Relaxed structures from a DFT study of B on Si's site in CoSi (P213)

They can include metastable forms and reference structures, such as a clean host or a free molecule. Learned potentials proposed many of the starting structures, and made any amorphous part.

A periodic cell (BCo64Si63, net moment 1.8 μB), relaxed in r2SCAN:
128
Lattice="0 8.764 8.764 8.764 0 8.764 8.764 8.764 0" pbc="T T T"
Co 0.643 0.643 0.643
Co 5.02 5.019 0.638
Co 3.751 2.863 1.632
Co 8.125 7.206 1.565
Co 5.942 3.76 2.841
Co 5.936 8.127 2.825
Co 10.324 8.136 2.835
Co 1.632 3.751 2.863
Si 5.042 5.876 2.856
Si 9.469 10.286 2.882
B 3.643 3.643 3.643
Si 8.079 8.082 3.697
Co 7.216 10.319 3.744
Co 2.863 1.632 3.751
Co 2.841 5.942 3.76
Co 7.171 5.919 3.759
Co 4.92 4.92 4.92
Co 5.019 0.638 5.02
Si 5.876 2.856 5.042
Co 0.638 5.02 5.019
Co 9.404 5.024 5.018
Co 5.018 9.404 5.024
Co 9.408 9.41 5.014
Si 5.882 7.265 5.056
Si 10.27 7.262 5.065
Si 10.286 11.658 5.069
Co 3.76 2.841 5.942
Co 8.127 2.825 5.936
Si 2.856 5.042 5.876
Si 7.265 5.056 5.882
Co 3.759 7.171 5.919
Co 8.118 7.204 5.924
Co 12.506 7.215 5.933
Si 7.26 9.449 5.887
Si 11.638 9.457 5.876
Co 8.128 11.593 5.934
Co 10.319 3.744 7.216
Co 5.919 3.759 7.171
Co 1.565 8.125 7.206
Co 5.924 8.118 7.204
Co 10.312 8.126 7.206
Co 14.701 8.127 7.212
Co 5.933 12.506 7.215
Co 10.312 12.504 7.22
Si 5.056 5.882 7.265
Si 9.449 5.887 7.26
Si 5.065 10.27 7.262
Si 9.445 10.268 7.255
Si 13.83 10.264 7.255
Si 9.448 14.653 7.262
Co 7.206 1.565 8.125
Si 8.082 3.697 8.079
Co 2.825 5.936 8.127
Co 7.204 5.924 8.118
Co 11.593 5.934 8.128
Si 3.697 8.079 8.082
Si 8.075 8.075 8.075
Si 12.458 8.081 8.074
Co 2.835 10.324 8.136
Co 7.206 10.312 8.126
Co 11.59 10.324 8.115
Si 8.074 12.458 8.081
Si 12.454 12.468 8.082
Co 7.212 14.701 8.127
Co 5.024 5.018 9.404
Co 9.41 5.014 9.408
Si 5.887 7.26 9.449
Si 10.268 7.255 9.445
Si 14.653 7.262 9.448
Co 5.014 9.408 9.41
Co 9.403 9.403 9.403
Co 13.785 9.406 9.401
Co 9.401 13.785 9.406
Si 10.286 2.882 9.469
Si 5.876 11.638 9.457
Si 10.267 11.64 9.454
Si 14.652 11.64 9.455
Si 10.272 16.028 9.455
Co 8.136 2.835 10.324
Si 7.262 5.065 10.27
Si 11.658 5.069 10.286
Co 3.744 7.216 10.319
Co 8.126 7.206 10.312
Co 12.504 7.22 10.312
Si 7.255 9.445 10.268
Si 2.882 9.469 10.286
Si 11.64 9.454 10.267
Si 16.028 9.455 10.272
Co 8.115 11.59 10.324
Co 12.507 11.595 10.315
Si 7.255 13.83 10.264
Si 11.641 13.833 10.272
Si 9.457 5.876 11.638
Co 5.934 8.128 11.593
Co 10.324 8.115 11.59
Si 9.454 10.267 11.64
Si 13.833 10.272 11.641
Co 10.315 12.507 11.595
Co 14.7 12.507 11.596
Si 9.455 14.652 11.64
Si 13.833 14.653 11.642
Si 5.069 10.286 11.658
Co 7.215 5.933 12.506
Si 8.081 8.074 12.458
Si 12.468 8.082 12.454
Co 7.22 10.312 12.504
Co 11.595 10.315 12.507
Si 8.082 12.454 12.468
Si 12.462 12.462 12.462
Si 16.852 12.46 12.461
Co 11.596 14.7 12.507
Si 12.461 16.852 12.46
Si 10.264 7.255 13.83
Co 9.406 9.401 13.785
Si 10.272 11.641 13.833
Si 14.653 11.642 13.833
Co 13.786 13.786 13.786
Si 14.654 16.021 13.831
Co 8.127 7.212 14.701
Si 7.262 9.448 14.653
Si 11.64 9.455 14.652
Co 12.507 11.596 14.7
Si 11.642 13.833 14.653
Si 16.021 13.831 14.654
Si 9.455 10.272 16.028
Si 13.831 14.654 16.021
Si 16.846 16.846 16.846
Si 12.46 12.461 16.852
